Relaxed point defects in GeSb4Te7 (P-3m1)

Each is one defect in a periodic cell, named by the atoms that it adds and removes. Nearby atoms may have rearranged, and its site needn't be the most stable one. Unless it was free, the lattice is the bulk crystal's, which may come from another functional.

One Te vacancy (Ge7Sb28Te48, charge +2), relaxed in r2SCAN+rVV10:
83
Lattice="-8.5406 -7.3964 0 2.1351 -11.0946 0 -2.1351 -3.6982 24.0557" pbc="T T T"
Ge -4.255 -14.803 0.021
Ge -6.399 -11.098 0.022
Ge -2.125 -11.075 0.031
Ge 2.129 -11.094 0.029
Ge -4.266 -7.407 0.021
Ge 0.006 -7.401 0.022
Ge -2.131 -3.707 0.024
Te -6.409 -13.551 1.704
Te -2.136 -13.556 1.709
Te -4.273 -9.863 1.711
Te -0.009 -9.851 1.701
Te -6.407 -6.151 1.708
Te -2.144 -6.167 1.703
Te -0.013 -2.45 1.712
Sb -6.411 -16.025 3.68
Sb -4.283 -12.326 3.693
Sb -0.004 -12.332 3.688
Sb -6.413 -8.634 3.691
Sb -2.15 -8.631 3.706
Sb -4.275 -4.93 3.68
Sb -0.012 -4.942 3.674
Te -6.428 -18.477 5.378
Te -4.301 -14.789 5.374
Te -6.447 -11.085 5.376
Te -2.176 -11.078 5.405
Te -4.291 -7.391 5.391
Te -0.03 -7.366 5.397
Te -2.166 -3.677 5.371
Te -4.261 -9.868 8.22
Te -6.386 -13.568 8.293
Te -2.119 -13.586 8.297
Te 0.052 -9.867 8.257
Te -8.545 -9.838 8.279
Te -6.365 -6.151 8.277
Te -2.12 -6.128 8.295
Sb -4.279 -12.368 9.91
Sb -6.431 -8.575 9.879
Sb -2.083 -8.618 9.863
Sb -6.414 -16.019 10.03
Sb 0.057 -12.331 10.014
Sb -8.586 -12.351 10.051
Sb -4.275 -4.869 10.062
Te -0.034 -7.381 11.92
Te -6.398 -18.525 11.956
Te -4.257 -14.767 11.959
Te -2.137 -3.682 11.999
Te -6.394 -11.159 12.127
Te -2.082 -11.006 12.114
Te -4.315 -7.397 12.096
Sb -4.158 -17.326 13.854
Sb -6.444 -13.415 13.931
Sb -0.117 -9.953 13.935
Sb -2.174 -13.615 14.007
Sb -8.571 -9.811 14.033
Sb -2.083 -6.157 14.004
Sb -4.275 -9.863 14.123
Te -4.319 -12.352 15.725
Te -8.535 -12.277 15.718
Te -0.066 -12.3 15.707
Te -6.439 -8.583 15.718
Te -2.129 -8.635 15.731
Te -4.271 -4.966 15.669
Te -6.368 -18.458 18.695
Te -8.476 -14.821 18.682
Te -4.263 -14.83 18.694
Te -6.365 -11.103 18.709
Te -2.096 -11.104 18.709
Te -4.237 -7.406 18.716
Te -2.096 -3.704 18.699
Sb -8.52 -17.25 20.416
Sb -4.265 -17.256 20.424
Sb -6.393 -13.567 20.406
Sb -2.125 -13.56 20.397
Sb -4.25 -9.858 20.403
Sb -8.523 -9.85 20.397
Sb -2.117 -6.166 20.406
Te -8.531 -19.728 22.412
Te -6.395 -16.025 22.414
Te -2.112 -16.029 22.418
Te -8.534 -12.325 22.414
Te -4.256 -12.331 22.412
Te -6.391 -8.644 22.418
Te -2.124 -8.624 22.415

One Te vacancy (Ge7Sb28Te48, charge -2), relaxed in r2SCAN+rVV10:
83
Lattice="-8.5406 -7.3964 0 2.1351 -11.0946 0 -2.1351 -3.6982 24.0557" pbc="T T T"
Ge -6.405 -11.095 0
Ge -2.135 -11.085 0.002
Ge 2.128 -11.097 0.008
Ge 0.001 -7.388 0.004
Te -6.408 -13.552 1.683
Te -2.134 -13.564 1.674
Te -4.278 -9.861 1.676
Te -0.004 -9.858 1.67
Te -6.415 -6.167 1.672
Te -2.146 -6.163 1.67
Te -0.009 -2.461 1.672
Sb -6.401 -16.024 3.693
Sb -4.264 -12.337 3.683
Sb -0.017 -12.318 3.693
Sb -6.422 -8.632 3.69
Sb -2.145 -8.641 3.701
Sb -4.286 -4.946 3.695
Sb -0.013 -4.931 3.689
Te -6.438 -18.476 5.383
Te -4.292 -14.779 5.392
Te -6.427 -11.091 5.385
Te -2.162 -11.085 5.4
Te -4.298 -7.406 5.396
Te -0.035 -7.38 5.389
Te -2.189 -3.69 5.383
Te -8.574 -9.942 8.238
Te 0.047 -9.83 8.33
Te -6.398 -6.194 8.285
Te -6.35 -13.538 8.394
Te -2.136 -13.542 8.393
Te -4.212 -9.901 8.398
Te -2.145 -6.179 8.382
Sb -6.414 -15.969 9.914
Sb -6.921 -8.448 10.046
Sb -4.225 -4.831 10.043
Sb -4.127 -12.28 10.12
Sb 0.57 -12.073 10.128
Sb -2.286 -8.639 10.143
Sb -8.562 -12.408 10.183
Te -8.496 -14.817 11.998
Te -2.014 -11.078 12.03
Te -4.386 -7.408 12.019
Te -2.138 -3.65 11.964
Te -4.26 -14.84 12.086
Te -6.447 -11.064 12.05
Sb -4.839 -17.51 13.92
Sb -6.378 -13.476 13.866
Sb -4.118 -9.851 13.907
Sb -2.269 -6.21 13.931
Sb -8.022 -17.438 14.003
Sb -2.174 -13.656 14.003
Sb -8.528 -9.918 14.136
Te -2.193 -8.587 15.649
Te -8.585 -12.342 15.658
Te -4.254 -12.315 15.673
Te -6.453 -8.655 15.719
Te -4.265 -4.945 15.651
Te -6.365 -15.947 15.804
Te 0.003 -12.297 15.766
Te -6.367 -18.506 18.67
Te -8.516 -14.794 18.668
Te -4.209 -14.8 18.666
Te -6.366 -11.114 18.66
Te -2.099 -11.089 18.659
Te -4.243 -7.406 18.658
Te -2.104 -3.714 18.656
Sb -8.522 -17.256 20.369
Sb -4.25 -17.267 20.364
Sb -6.386 -13.563 20.361
Sb -2.111 -13.55 20.356
Sb -8.542 -9.865 20.359
Sb -4.257 -9.851 20.353
Sb -2.138 -6.154 20.371
Te -8.526 -19.722 22.381
Te -6.395 -16.031 22.385
Te -2.132 -16.02 22.381
Te -8.534 -12.339 22.374
Te -4.254 -12.328 22.382
Te -6.4 -8.634 22.382
Te -2.125 -8.63 22.379
Ge -6.396 -18.489 24.051
Ge -6.402 -11.108 24.052
Ge -4.271 -7.406 24.051

One Te vacancy (Ge7Sb28Te48, charge -1, atomic moments summing to 0.5 μB), loosely relaxed in r2SCAN+rVV10:
83
Lattice="-8.5406 -7.3964 0 2.1351 -11.0946 0 -2.1351 -3.6982 24.0557" pbc="T T T"
Ge -2.142 -11.081 0.006
Ge -8.528 -7.393 -0.001
Ge -4.264 -7.404 0.006
Ge -0.001 -7.391 0.003
Te -6.402 -13.543 1.67
Te -2.128 -13.545 1.676
Te -4.267 -9.838 1.668
Te 0.012 -9.837 1.675
Te -6.405 -6.156 1.674
Te -2.135 -6.148 1.66
Te 0.009 -2.446 1.668
Sb -6.408 -16.03 3.692
Sb -4.277 -12.332 3.668
Sb -0.007 -12.333 3.668
Sb -6.416 -8.63 3.698
Sb -2.142 -8.631 3.684
Sb -4.277 -4.935 3.678
Sb -0.003 -4.931 3.676
Te -6.435 -18.465 5.381
Te -4.267 -14.745 5.379
Te -6.429 -11.099 5.389
Te -2.174 -11.071 5.369
Te -4.283 -7.38 5.38
Te -0.019 -7.363 5.377
Te -2.175 -3.68 5.366
Te -4.22 -17.21 8.232
Te -8.54 -9.907 8.239
Te -0.054 -9.822 8.286
Te -4.327 -9.845 8.428
Te -2.116 -6.165 8.373
Te -6.308 -13.669 8.467
Te -2.029 -13.464 8.456
Sb -6.544 -8.537 9.853
Sb -6.483 -16.217 10.013
Sb 0.199 -12.189 10.022
Sb -8.529 -12.409 10.121
Sb -4.215 -4.9 10.07
Sb -2.25 -8.598 10.19
Sb -4.248 -12.367 10.284
Te -8.498 -14.833 11.972
Te -6.443 -11.057 12.04
Te -2.039 -11.068 12.05
Te -4.363 -7.379 11.994
Te -2.128 -3.661 11.97
Te -4.256 -14.848 12.057
Sb -5.017 -17.614 13.844
Sb -6.374 -13.495 13.898
Sb -4.162 -9.857 13.947
Sb -2.152 -13.691 14
Sb -2.251 -6.194 13.953
Sb -8.176 -17.411 14.052
Sb -8.563 -9.863 14.135
Te -8.574 -12.325 15.639
Te -4.256 -4.944 15.646
Te -4.272 -12.305 15.67
Te -6.457 -8.611 15.711
Te -2.187 -8.596 15.658
Te -6.347 -15.962 15.782
Te -0.021 -12.325 15.785
Te -6.358 -18.495 18.684
Te -8.499 -14.78 18.671
Te -4.196 -14.785 18.675
Te -6.36 -11.095 18.669
Te -2.093 -11.078 18.672
Te -4.225 -7.388 18.681
Te -2.086 -3.704 18.669
Sb -4.242 -17.263 20.376
Sb -8.515 -17.246 20.37
Sb -6.377 -13.558 20.369
Sb -2.103 -13.545 20.367
Sb -8.535 -9.865 20.376
Sb -4.256 -9.848 20.369
Sb -2.13 -6.143 20.398
Te -8.511 -19.706 22.384
Te -6.383 -16.013 22.383
Te -2.116 -16.007 22.381
Te -8.516 -12.323 22.376
Te -4.245 -12.318 22.382
Te -6.383 -8.615 22.385
Te -2.112 -8.618 22.38
Ge -6.396 -18.496 24.05
Ge -4.264 -7.4 24.048
Ge -8.531 -14.804 24.053

One Sb vacancy (Ge7Sb27Te49, charge -3), relaxed in r2SCAN+rVV10:
83
Lattice="-8.5406 -7.3964 0 2.1351 -11.0946 0 -2.1351 -3.6982 24.0557" pbc="T T T"
Ge -4.262 -14.802 0.037
Ge -8.526 -7.413 0.03
Ge -0.014 -7.374 0.043
Ge -2.132 -3.698 0.011
Ge -6.338 -11.217 0.122
Ge -2.053 -10.992 0.098
Ge -4.414 -7.391 0.113
Te -4.275 -9.856 1.64
Te 0 -2.466 1.649
Te -6.394 -13.586 1.679
Te -2.156 -13.563 1.653
Te 0 -9.833 1.671
Te -6.461 -6.158 1.665
Te -2.14 -6.159 1.655
Sb -4.272 -12.413 3.735
Sb 0.098 -12.273 3.714
Sb -2.08 -8.594 3.727
Sb -0.033 -5.052 3.744
Sb -4.369 -4.851 3.722
Sb -6.49 -8.608 3.752
Te -6.417 -18.43 5.29
Te -4.325 -14.776 5.308
Te -0.025 -7.416 5.344
Te -2.184 -3.7 5.339
Te -6.428 -11.131 5.374
Te -2.117 -11.054 5.361
Te -4.332 -7.375 5.362
Te -4.254 -17.265 8.316
Te -6.386 -13.579 8.316
Te -2.111 -13.558 8.309
Te -8.529 -9.884 8.312
Te -4.247 -9.865 8.323
Te 0.029 -9.865 8.316
Te -2.126 -6.163 8.313
Sb -6.405 -16.019 10.039
Sb -8.54 -12.312 10.025
Sb -4.265 -12.32 10.035
Sb -0.015 -12.331 10.021
Sb -6.416 -8.627 10.038
Sb -2.125 -8.613 10.033
Sb -4.26 -4.933 10.027
Te -6.407 -18.492 12.02
Te -8.537 -14.798 12.017
Te -4.267 -14.79 12.021
Te -6.406 -11.097 12.011
Te -2.132 -11.092 12.008
Te -4.279 -7.394 12.012
Te -2.141 -3.696 12.02
Sb -4.281 -17.272 13.99
Sb -6.402 -13.573 13.999
Sb -2.132 -13.568 13.998
Sb -8.546 -9.87 14.004
Sb -4.27 -9.879 14.005
Sb 0.003 -9.862 14.002
Sb -2.137 -6.172 14
Te -6.429 -16.019 15.725
Te -8.563 -12.329 15.717
Te -4.299 -12.32 15.725
Te -0.015 -12.323 15.721
Te -6.43 -8.625 15.715
Te -2.157 -8.63 15.72
Te -4.29 -4.927 15.711
Te -6.372 -18.495 18.668
Te -8.511 -14.804 18.683
Te -4.241 -14.805 18.665
Te -6.382 -11.106 18.679
Te -2.101 -11.126 18.665
Te -4.225 -7.425 18.666
Te -2.096 -3.724 18.662
Sb -8.497 -17.253 20.418
Sb -4.272 -17.274 20.399
Sb -6.39 -13.56 20.396
Sb -2.148 -13.538 20.406
Sb -8.544 -9.89 20.406
Sb -4.236 -9.859 20.399
Sb -2.14 -6.151 20.397
Te -6.403 -16.051 22.326
Te -8.539 -12.319 22.338
Te -4.24 -12.332 22.341
Te -6.39 -8.633 22.342
Te -8.543 -19.726 22.356
Te -2.129 -16.044 22.357
Te -2.129 -8.638 22.355

One Ge vacancy (Ge6Sb28Te49, charge -2), relaxed in r2SCAN+rVV10:
83
Lattice="-8.5406 -7.3964 0 2.1351 -11.0946 0 -2.1351 -3.6982 24.0557" pbc="T T T"
Ge -4.307 -14.813 0.003
Ge -6.422 -11.076 0.014
Ge -2.113 -11.12 0
Te -6.411 -13.563 1.665
Te -2.135 -13.55 1.668
Te -4.29 -9.863 1.657
Te 0.001 -9.856 1.68
Te -6.408 -6.158 1.669
Te -2.144 -6.157 1.656
Te -0.016 -2.455 1.666
Sb -2.033 -8.655 3.566
Sb -4.375 -4.999 3.589
Sb -0.043 -4.808 3.588
Sb -6.457 -16.02 3.681
Sb -4.278 -12.316 3.652
Sb -0.02 -12.348 3.689
Sb -6.38 -8.616 3.658
Te -4.315 -14.776 5.341
Te -6.434 -11.07 5.344
Te -4.326 -7.38 5.342
Te -0.041 -7.402 5.348
Te -6.424 -18.481 5.356
Te -2.174 -11.08 5.353
Te -2.148 -3.672 5.359
Te -4.255 -17.26 8.339
Te -6.385 -13.568 8.327
Te -2.112 -13.565 8.333
Te -8.518 -9.865 8.33
Te -4.253 -9.863 8.328
Te 0.023 -9.875 8.331
Te -2.118 -6.17 8.323
Sb -8.538 -12.318 10.041
Sb -4.272 -12.319 10.044
Sb 0.004 -12.311 10.049
Sb -6.412 -8.624 10.049
Sb -2.133 -8.62 10.044
Sb -4.272 -4.923 10.05
Sb -6.404 -16.02 10.058
Te -6.408 -18.49 12.029
Te -4.273 -14.791 12.028
Te -6.408 -11.095 12.025
Te -2.134 -11.097 12.03
Te -4.271 -7.402 12.028
Te -0.001 -7.398 12.028
Te -2.135 -3.702 12.025
Sb -4.272 -17.269 14.007
Sb -6.409 -13.571 14.012
Sb -2.132 -13.568 14.007
Sb -8.546 -9.881 14.005
Sb -4.269 -9.873 14.012
Sb -0.002 -9.873 14.014
Sb -2.138 -6.17 13.997
Te -6.424 -16.022 15.735
Te -8.565 -12.318 15.726
Te -4.291 -12.33 15.732
Te -0.025 -12.328 15.726
Te -6.431 -8.627 15.723
Te -2.158 -8.625 15.728
Te -4.29 -4.932 15.72
Te -6.399 -18.517 18.694
Te -8.503 -14.786 18.702
Te -4.217 -14.808 18.708
Te -6.37 -11.109 18.699
Te -2.109 -11.12 18.707
Te -4.231 -7.412 18.708
Te -2.119 -3.703 18.695
Sb -2.159 -13.567 20.393
Sb -4.267 -9.866 20.396
Sb -8.525 -9.835 20.374
Sb -2.087 -6.162 20.367
Sb -8.499 -17.378 20.469
Sb -4.175 -17.182 20.465
Sb -6.512 -13.53 20.482
Te -8.53 -19.731 22.383
Te -6.401 -16.032 22.398
Te -2.137 -16.028 22.389
Te -8.549 -12.332 22.372
Te -4.257 -12.325 22.397
Te -6.41 -8.638 22.383
Te -2.134 -8.625 22.388
Ge -2.13 -11.105 24.043
Ge -4.228 -7.365 24.05
Ge -6.429 -11.06 24.05

One interstitial Te atom (Ge7Sb28Te50, charge -2), relaxed in r2SCAN+rVV10:
85
Lattice="-8.5406 -7.3964 0 2.1351 -11.0946 0 -2.1351 -3.6982 24.0557" pbc="T T T"
Te -0.177 -2.666 1.181
Te -6.283 -5.958 1.263
Te -6.387 -13.654 1.457
Te -2.107 -13.557 1.501
Te -4.335 -9.865 1.522
Te 0.035 -9.916 1.488
Te -2.097 -6.205 1.46
Te -7.203 -8.29 3.361
Sb -4.187 -4.986 3.411
Sb -4.206 -12.415 3.495
Sb -2.108 -8.764 3.465
Sb 0.101 -5.014 3.502
Sb -6.258 -16.413 3.727
Sb 0.512 -12.337 3.756
Te 0.054 -7.418 5.104
Te -4.178 -14.901 5.19
Te -2.206 -11.141 5.172
Te -2.061 -3.716 5.201
Te -6.359 -11.521 5.439
Te -3.859 -7.243 5.384
Sb -6.485 -8.553 6.011
Te -7.093 -18.096 6.056
Te -2.152 -13.478 8.44
Te -4.303 -17.159 8.49
Te -6.436 -13.557 8.476
Te -8.6 -9.796 8.493
Te -4.279 -9.778 8.499
Te -2.129 -6.079 8.493
Te -0.194 -9.682 8.599
Sb -6.49 -15.908 10.239
Sb -4.333 -12.267 10.16
Sb -8.583 -12.245 10.186
Sb -0.104 -12.204 10.219
Sb -6.461 -8.537 10.204
Sb -4.298 -4.806 10.157
Sb -2.236 -8.482 10.282
Te -4.328 -14.72 12.123
Te -6.43 -11.02 12.134
Te -2.217 -11.01 12.149
Te -2.176 -3.622 12.123
Te -6.469 -18.44 12.157
Te -4.379 -7.269 12.195
Te -0.068 -7.304 12.173
Sb -4.337 -17.188 14.137
Sb -6.452 -13.489 14.135
Sb -2.187 -13.494 14.105
Sb -8.579 -9.798 14.104
Sb -4.337 -9.771 14.099
Sb -0.054 -9.784 14.13
Sb -2.208 -6.087 14.139
Te -6.499 -15.942 15.84
Te -2.225 -15.924 15.837
Te -8.601 -12.265 15.819
Te -0.066 -12.273 15.794
Te -4.319 -12.241 15.797
Te -2.215 -8.553 15.815
Te -6.498 -8.546 15.833
Te -6.411 -18.516 18.488
Te -8.544 -14.812 18.533
Te -4.27 -14.796 18.506
Te -6.395 -11.103 18.49
Te -2.097 -11.127 18.531
Te -4.27 -7.417 18.5
Te -2.149 -3.748 18.516
Sb -8.538 -17.292 20.228
Sb -4.321 -17.293 20.175
Sb -8.531 -9.929 20.243
Sb -4.292 -9.912 20.203
Sb -2.169 -6.184 20.237
Sb -6.394 -13.613 20.251
Sb -2.129 -13.596 20.278
Te -6.38 -15.963 22.126
Te -6.462 -8.696 22.074
Te -8.545 -19.757 22.171
Te -2.162 -16.044 22.18
Te -8.543 -12.354 22.178
Te -4.261 -12.347 22.17
Te -2.126 -8.694 22.168
Ge -4.265 -7.539 23.759
Ge -2.186 -3.849 23.768
Ge -6.275 -18.462 23.878
Ge -8.567 -14.948 23.922
Ge -2.053 -11.221 23.92
Ge -6.418 -11.128 23.893
Ge -4.379 -14.746 24.017

One interstitial Sb atom (Ge7Sb29Te49, charge +3), relaxed in r2SCAN+rVV10:
85
Lattice="-8.5406 -7.3964 0 2.1351 -11.0946 0 -2.1351 -3.6982 24.0557" pbc="T T T"
Te -6.403 -13.574 1.581
Te -2.157 -13.545 1.551
Te -4.276 -9.866 1.582
Te -0.009 -9.863 1.617
Te -6.42 -6.17 1.554
Te -2.129 -6.179 1.557
Te -0.01 -2.456 1.598
Sb -4.273 -4.976 3.267
Sb -0.063 -12.291 3.546
Sb -6.553 -8.689 3.542
Sb -2.078 -8.65 3.535
Sb 0.068 -5.044 3.52
Sb -6.473 -16.104 3.554
Sb -4.245 -12.232 3.554
Te -4.331 -14.761 5.213
Te -4.311 -7.395 5.175
Te -2.099 -3.695 5.2
Te -6.485 -18.494 5.283
Te -6.45 -11.094 5.26
Te -2.164 -11.059 5.283
Te -0.005 -7.416 5.275
Sb -4.288 -4.907 6.843
Te -6.397 -13.53 8.471
Te -4.243 -9.876 8.463
Te 0.03 -9.854 8.483
Te -8.482 -9.846 8.466
Te -2.091 -6.185 8.549
Te -4.296 -17.251 8.572
Te -2.094 -13.54 8.595
Sb -6.476 -15.93 10.22
Sb -8.487 -12.254 10.179
Sb -4.327 -12.298 10.199
Sb 0.117 -12.261 10.215
Sb -6.359 -8.672 10.198
Sb -2.151 -8.7 10.199
Sb -4.274 -4.898 10.47
Te -6.381 -18.483 12.146
Te -6.402 -11.086 12.124
Te -8.545 -14.766 12.16
Te -4.294 -14.766 12.184
Te -2.134 -11.095 12.157
Te -4.256 -7.414 12.185
Te -2.113 -3.675 12.182
Sb -4.249 -17.259 14.15
Sb -2.128 -13.563 14.146
Sb 0.009 -9.856 14.072
Sb -2.132 -6.156 14.132
Sb -6.443 -13.569 14.189
Sb -4.236 -9.889 14.171
Sb -8.524 -9.823 14.182
Te -6.42 -16.017 15.821
Te -2.156 -16.012 15.838
Te 0.002 -12.297 15.819
Te -2.139 -8.629 15.809
Te -8.581 -12.302 15.854
Te -4.284 -12.335 15.856
Te -6.404 -8.61 15.854
Te -6.385 -18.503 18.62
Te -8.52 -14.812 18.632
Te -4.246 -14.804 18.628
Te -6.37 -11.107 18.608
Te -2.105 -11.123 18.617
Te -4.24 -7.408 18.616
Te -2.104 -3.707 18.618
Sb -8.561 -17.284 20.298
Sb -4.275 -17.266 20.28
Sb -6.388 -13.57 20.302
Sb -2.141 -13.561 20.329
Sb -8.526 -9.885 20.273
Sb -4.257 -9.865 20.299
Sb -2.121 -6.155 20.294
Te -8.53 -19.745 22.309
Te -6.401 -16.026 22.323
Te -2.138 -16.04 22.306
Te -8.545 -12.339 22.314
Te -4.26 -12.333 22.307
Te -6.381 -8.64 22.316
Te -2.134 -8.634 22.313
Ge -6.393 -18.515 23.947
Ge -4.347 -14.789 23.909
Ge -6.424 -11.096 23.931
Ge -2.056 -11.067 23.888
Ge -4.307 -7.42 23.92
Ge -2.156 -3.799 23.893
Ge -8.535 -14.813 23.986

One interstitial Ge atom (Ge8Sb28Te49, charge +4), loosely relaxed in r2SCAN+rVV10:
85
Lattice="-8.5406 -7.3964 0 2.1351 -11.0946 0 -2.1351 -3.6982 24.0557" pbc="T T T"
Te -6.436 -13.557 1.597
Te -2.168 -13.553 1.62
Te 0.001 -9.87 1.596
Te -4.314 -9.836 1.627
Te -6.418 -6.175 1.573
Te -2.17 -6.145 1.615
Te -0.017 -2.457 1.599
Sb -1.967 -8.691 3.439
Sb -6.439 -15.949 3.471
Sb -0.184 -12.454 3.465
Sb -4.319 -12.118 3.468
Sb -6.506 -8.7 3.491
Sb -4.229 -4.938 3.491
Sb -0.031 -4.931 3.679
Te -2.181 -11.071 5.223
Te -6.492 -18.446 5.311
Te -4.322 -14.759 5.301
Te -6.455 -11.056 5.291
Te -4.308 -7.38 5.318
Te -0.023 -7.409 5.263
Te -2.213 -3.703 5.282
Ge -6.453 -6.153 6.191
Te -6.378 -13.587 8.448
Te -8.5 -9.876 8.442
Te -2.058 -13.562 8.463
Te -4.245 -9.908 8.462
Te 0.015 -9.837 8.464
Te -2.103 -6.154 8.472
Te -6.315 -6.201 8.727
Sb -4.244 -12.357 10.14
Sb -8.509 -12.339 10.115
Sb 0.042 -12.276 10.137
Sb -2.153 -8.617 10.163
Sb -6.526 -15.952 10.273
Sb -6.397 -8.852 10.257
Sb -4.059 -4.793 10.301
Te -8.548 -14.783 12.126
Te -6.38 -11.14 12.137
Te -2.122 -11.11 12.137
Te -2.065 -3.678 12.142
Te -6.38 -18.509 12.164
Te -4.253 -14.797 12.174
Te -4.25 -7.397 12.169
Sb -4.256 -17.269 14.087
Sb -2.127 -13.565 14.089
Sb -4.225 -9.864 14.074
Sb 0.013 -9.907 14.059
Sb -6.382 -13.626 14.179
Sb -8.474 -9.846 14.197
Sb -2.157 -6.16 14.163
Te -6.434 -16.045 15.818
Te -4.257 -12.336 15.807
Te 0.002 -12.311 15.803
Te -6.39 -8.626 15.831
Te -2.14 -8.632 15.792
Te -4.277 -4.926 15.817
Te -8.536 -12.333 15.852
Te -6.392 -18.509 18.613
Te -8.528 -14.815 18.633
Te -4.259 -14.814 18.578
Te -6.368 -11.113 18.629
Te -2.118 -11.097 18.601
Te -4.237 -7.401 18.624
Te -2.115 -3.697 18.612
Sb -2.18 -13.549 20.25
Sb -8.548 -17.287 20.286
Sb -4.259 -17.234 20.267
Sb -6.403 -13.571 20.294
Sb -8.54 -9.861 20.27
Sb -4.273 -9.836 20.299
Sb -2.109 -6.14 20.288
Te -8.574 -19.743 22.341
Te -6.412 -16.042 22.346
Te -2.152 -16.022 22.342
Te -8.517 -12.342 22.333
Te -4.272 -12.337 22.33
Te -6.411 -8.625 22.323
Te -2.13 -8.621 22.339
Ge -4.276 -14.796 23.845
Ge -6.547 -18.535 23.914
Ge -8.555 -14.769 23.91
Ge -10.611 -11.166 23.94
Ge -2.13 -11.077 23.9
Ge -6.397 -10.967 23.949
Ge -4.281 -7.413 23.886

One interstitial Ge atom (Ge8Sb28Te49, charge +2), relaxed in r2SCAN+rVV10:
85
Lattice="-8.5406 -7.3964 0 2.1351 -11.0946 0 -2.1351 -3.6982 24.0557" pbc="T T T"
Te -6.408 -13.572 1.594
Te -2.153 -13.537 1.562
Te -4.271 -9.869 1.602
Te -0.007 -9.862 1.629
Te -6.424 -6.176 1.566
Te -2.124 -6.177 1.558
Te -0.005 -2.454 1.612
Sb -4.271 -4.966 3.346
Sb -6.454 -16.086 3.583
Sb -4.255 -12.261 3.582
Sb -0.048 -12.309 3.58
Sb -6.511 -8.67 3.573
Sb -2.09 -8.637 3.563
Sb 0.043 -5.009 3.555
Te -4.301 -7.355 5.23
Te -2.167 -3.721 5.241
Te -6.463 -18.495 5.307
Te -4.273 -14.793 5.251
Te -6.443 -11.095 5.287
Te -2.169 -11.062 5.302
Te -0.01 -7.402 5.298
Ge -4.31 -4.917 6.848
Te -6.4 -13.551 8.441
Te -4.246 -9.873 8.435
Te -8.497 -9.846 8.438
Te -4.245 -17.234 8.517
Te -2.109 -13.585 8.525
Te 0.023 -9.855 8.455
Te -2.144 -6.155 8.5
Sb -6.458 -15.955 10.193
Sb -8.506 -12.27 10.154
Sb -4.317 -12.306 10.172
Sb 0.081 -12.279 10.182
Sb -6.37 -8.657 10.169
Sb -2.153 -8.672 10.167
Sb -4.277 -4.904 10.396
Te -6.393 -18.488 12.12
Te -8.543 -14.769 12.132
Te -6.404 -11.082 12.101
Te -2.137 -11.093 12.126
Te -4.298 -14.77 12.17
Te -4.257 -7.422 12.17
Te -2.112 -3.672 12.164
Sb -4.252 -17.262 14.118
Sb -2.132 -13.56 14.117
Sb -4.243 -9.886 14.146
Sb 0.002 -9.861 14.061
Sb -8.532 -9.835 14.149
Sb -2.135 -6.158 14.11
Sb -6.435 -13.564 14.153
Te -6.424 -16.017 15.792
Te -2.16 -16.01 15.812
Te -8.578 -12.307 15.838
Te -4.286 -12.339 15.838
Te -0.001 -12.301 15.805
Te -6.405 -8.616 15.831
Te -2.14 -8.625 15.8
Te -6.377 -18.506 18.628
Te -8.514 -14.815 18.639
Te -4.245 -14.806 18.637
Te -6.372 -11.113 18.624
Te -2.099 -11.12 18.635
Te -4.236 -7.408 18.631
Te -2.102 -3.708 18.629
Sb -8.549 -17.279 20.319
Sb -4.267 -17.264 20.306
Sb -6.387 -13.57 20.319
Sb -2.132 -13.562 20.346
Sb -8.529 -9.877 20.297
Sb -4.254 -9.866 20.317
Sb -2.119 -6.158 20.315
Te -8.529 -19.742 22.315
Te -6.397 -16.028 22.329
Te -2.133 -16.035 22.312
Te -8.542 -12.338 22.322
Te -4.26 -12.329 22.314
Te -6.383 -8.641 22.325
Te -2.127 -8.636 22.322
Ge -4.322 -14.787 23.93
Ge -2.074 -11.082 23.922
Ge -4.296 -7.412 23.94
Ge -2.145 -3.768 23.926
Ge -6.396 -18.506 23.966
Ge -8.532 -14.805 23.99
Ge -6.425 -11.099 23.953
